Relaxed structures: P4/mmm TiAl(101) on Pbcn AlTaO4(010)

5 cells of TiAl(101) on 3 of AlTaO4(010), with [10-1] along [001]; the film is strained by −3.8% and −4.6% in the plane and +1.8% along its normal. The learned potential PET-MAD placed the film on the substrate, for up to three pairs of terminations. DFT then relaxed up to 6 Å on each side of the interface, with the rest of the substrate held and the rest of the film rigid, and the same atoms of each slab alone.

The interface (49 Al, 96 O, 24 Ta and 25 Ti atoms), relaxed in r2SCAN+rVV10:
194
Lattice="0 4.7488 0 -13.3875 0 0 0 0 46.08" pbc="T T F"
O -10.104 2.503 6.587
O -5.641 2.503 6.587
O -1.179 2.503 6.587
O -12.207 4.622 6.587
O -7.744 4.622 6.587
O -3.282 4.622 6.587
Al -8.925 1.188 6.948
Al -4.462 1.188 6.948
Al 0 1.188 6.948
Ta -11.156 3.562 7.769
Ta -6.694 3.562 7.769
Ta -2.231 3.562 7.769
O -9.89 0.291 8.129
O -5.427 0.291 8.129
O -0.965 0.291 8.129
O -12.423 2.085 8.128
O -7.96 2.085 8.128
O -3.498 2.085 8.128
O -10.164 2.721 9.507
O -5.701 2.721 9.507
O -1.238 2.721 9.507
O -12.149 4.404 9.507
O -7.687 4.404 9.507
O -3.224 4.404 9.507
Ta -8.926 1.187 9.808
Ta -4.463 1.187 9.808
Ta -0.001 1.187 9.808
Al -11.157 3.561 10.875
Al -6.694 3.561 10.875
Al -2.232 3.561 10.875
O -10.113 0.355 11.015
O -5.65 0.355 11.015
O -1.188 0.355 11.015
O -12.198 2.018 11.013
O -7.735 2.018 11.013
O -3.273 2.018 11.013
O -10.118 2.737 12.293
O -5.655 2.737 12.293
O -1.193 2.737 12.293
O -12.195 4.386 12.293
O -7.732 4.386 12.293
O -3.27 4.386 12.293
Al -11.156 1.187 12.38
Al -6.694 1.187 12.38
Al -2.231 1.187 12.38
Ta -8.925 3.562 13.544
Ta -4.463 3.562 13.544
Ta 0 3.562 13.544
O -10.146 0.387 13.758
O -5.683 0.387 13.758
O -1.221 0.387 13.758
O -12.167 1.987 13.758
O -7.704 1.987 13.758
O -3.242 1.987 13.758
O -9.935 2.762 15.171
O -5.473 2.762 15.171
O -1.01 2.762 15.171
O -12.377 4.362 15.171
O -7.915 4.362 15.171
O -3.452 4.362 15.171
Ta -11.156 1.187 15.385
Ta -6.694 1.187 15.385
Ta -2.231 1.187 15.385
Al -8.925 3.562 16.549
Al -4.463 3.562 16.549
Al 0 3.562 16.549
O -9.964 0.363 16.636
O -5.501 0.363 16.636
O -1.039 0.363 16.636
O -12.349 2.011 16.636
O -7.886 2.011 16.636
O -3.424 2.011 16.636
O -9.964 2.737 17.922
O -5.501 2.737 17.922
O -1.039 2.737 17.922
O -12.349 4.386 17.922
O -7.886 4.386 17.922
O -3.424 4.386 17.922
Al -8.925 1.187 18.009
Al -4.463 1.187 18.009
Al 0 1.187 18.009
Ta -11.156 3.562 19.173
Ta -6.694 3.562 19.173
Ta -2.231 3.562 19.173
O -9.935 0.387 19.387
O -5.473 0.387 19.387
O -1.01 0.387 19.387
O -12.377 1.987 19.387
O -7.915 1.987 19.387
O -3.452 1.987 19.387
O -10.146 2.762 20.801
O -5.683 2.762 20.801
O -1.221 2.762 20.801
O -12.167 4.362 20.801
O -7.704 4.362 20.801
O -3.242 4.362 20.801
Ta -8.925 1.187 21.015
Ta -4.463 1.187 21.015
Ta 0 1.187 21.015
Al -11.156 3.562 22.178
Al -6.694 3.562 22.178
Al -2.231 3.562 22.178
O -10.118 0.363 22.266
O -5.655 0.363 22.266
O -1.193 0.363 22.266
O -12.195 2.011 22.266
O -7.732 2.011 22.266
O -3.27 2.011 22.266
O -10.125 2.738 23.548
O -7.728 4.388 23.543
Al -11.166 1.189 23.635
Al -6.688 1.189 23.624
O -5.643 2.742 23.556
O -1.195 2.742 23.573
O -12.21 4.384 23.568
O -3.265 4.39 23.564
Al -2.229 1.189 23.662
Ta -8.928 3.572 24.785
Ta -4.45 3.551 24.812
Ta -0.01 3.572 24.828
O -10.153 0.384 24.999
O -5.662 0.391 24.991
O -12.188 1.995 25.005
O -7.712 1.989 24.983
O -3.226 2.003 25.049
O -1.231 0.386 25.051
O -9.925 2.764 26.419
O -7.923 4.349 26.428
O -5.449 2.771 26.454
O -0.97 2.761 26.524
O -12.429 4.388 26.484
O -3.461 4.371 26.481
Ta -11.163 1.204 26.625
Ta -6.686 1.188 26.588
Ta -2.229 1.191 26.698
Al -8.924 3.547 27.751
Al -4.492 3.603 27.818
O -10.03 0.339 27.852
O -5.632 0.351 27.927
O -7.82 2.009 27.859
Al -13.351 3.582 27.867
O -12.167 2.042 28.031
O -3.426 1.987 27.99
O -1.103 0.45 28.096
Ti -10.568 1.312 29.712
Ti -13.163 1.277 29.794
Ti -5.012 1.296 29.752
Ti -2.426 1.272 29.764
Ti -7.811 1.418 29.828
Al -11.847 3.742 30.207
Al -6.4 3.686 30.169
Al -1.101 3.614 30.269
Al -9.165 3.728 30.276
Al -3.73 3.719 30.276
Al -11.816 2.188 32.297
Al -9.136 2.159 32.338
Al -6.439 2.161 32.315
Al -3.769 2.163 32.329
Al -1.097 2.154 32.367
Ti -7.78 4.543 32.443
Ti -10.488 4.595 32.432
Ti -5.107 4.568 32.441
Ti -13.152 4.575 32.468
Ti -2.424 4.572 32.458
Al -11.806 0.547 34.751
Al -9.129 0.547 34.751
Al -6.451 0.547 34.751
Al -3.774 0.547 34.751
Al -1.096 0.547 34.751
Ti -13.145 2.921 34.751
Ti -10.468 2.921 34.751
Ti -7.79 2.921 34.751
Ti -5.113 2.921 34.751
Ti -2.435 2.921 34.751
Ti -13.146 1.362 37.08
Ti -10.468 1.362 37.08
Ti -7.79 1.362 37.08
Ti -5.113 1.362 37.08
Ti -2.435 1.362 37.08
Al -11.806 3.735 37.092
Al -9.128 3.735 37.092
Al -6.451 3.735 37.092
Al -3.773 3.735 37.092
Al -1.096 3.735 37.092
Ti -13.144 4.534 39.397
Ti -10.467 4.534 39.397
Ti -7.789 4.534 39.397
Ti -5.112 4.534 39.397
Ti -2.434 4.534 39.397
Al -11.806 2.173 39.552
Al -9.128 2.173 39.552
Al -6.451 2.173 39.552
Al -3.773 2.173 39.552
Al -1.096 2.173 39.552

The strained slab of P4/mmm TiAl(101) alone (25 Al and 25 Ti atoms), relaxed in r2SCAN+rVV10:
50
Lattice="0 4.7488 0 -13.3875 0 0 0 0 23.04" pbc="T T F"
Al -11.81 3.779 6.714
Al -9.132 3.779 6.714
Al -6.454 3.779 6.714
Al -3.777 3.779 6.714
Al -1.099 3.779 6.713
Ti -13.149 1.415 6.896
Ti -10.471 1.415 6.897
Ti -7.793 1.415 6.896
Ti -5.116 1.415 6.897
Ti -2.437 1.415 6.897
Al -11.809 2.207 9.175
Al -9.131 2.207 9.176
Al -6.454 2.207 9.176
Al -3.776 2.207 9.176
Al -1.099 2.207 9.176
Ti -13.148 4.571 9.172
Ti -10.47 4.571 9.172
Ti -7.793 4.571 9.172
Ti -5.115 4.571 9.172
Ti -2.438 4.571 9.172
Al -11.809 0.634 11.522
Al -9.131 0.634 11.522
Al -6.454 0.634 11.522
Al -3.776 0.634 11.522
Al -1.099 0.634 11.522
Ti -13.148 3.009 11.522
Ti -10.47 3.009 11.522
Ti -7.793 3.009 11.522
Ti -5.115 3.009 11.522
Ti -2.438 3.009 11.522
Ti -13.148 1.449 13.851
Ti -10.47 1.449 13.851
Ti -7.793 1.449 13.851
Ti -5.115 1.449 13.851
Ti -2.438 1.449 13.851
Al -11.808 3.822 13.863
Al -9.131 3.822 13.863
Al -6.453 3.822 13.863
Al -3.776 3.822 13.863
Al -1.098 3.822 13.863
Ti -13.147 4.622 16.168
Ti -10.469 4.622 16.168
Ti -7.792 4.622 16.168
Ti -5.114 4.622 16.168
Ti -2.437 4.622 16.168
Al -11.808 2.26 16.323
Al -9.131 2.26 16.323
Al -6.453 2.26 16.323
Al -3.776 2.26 16.323
Al -1.098 2.26 16.323
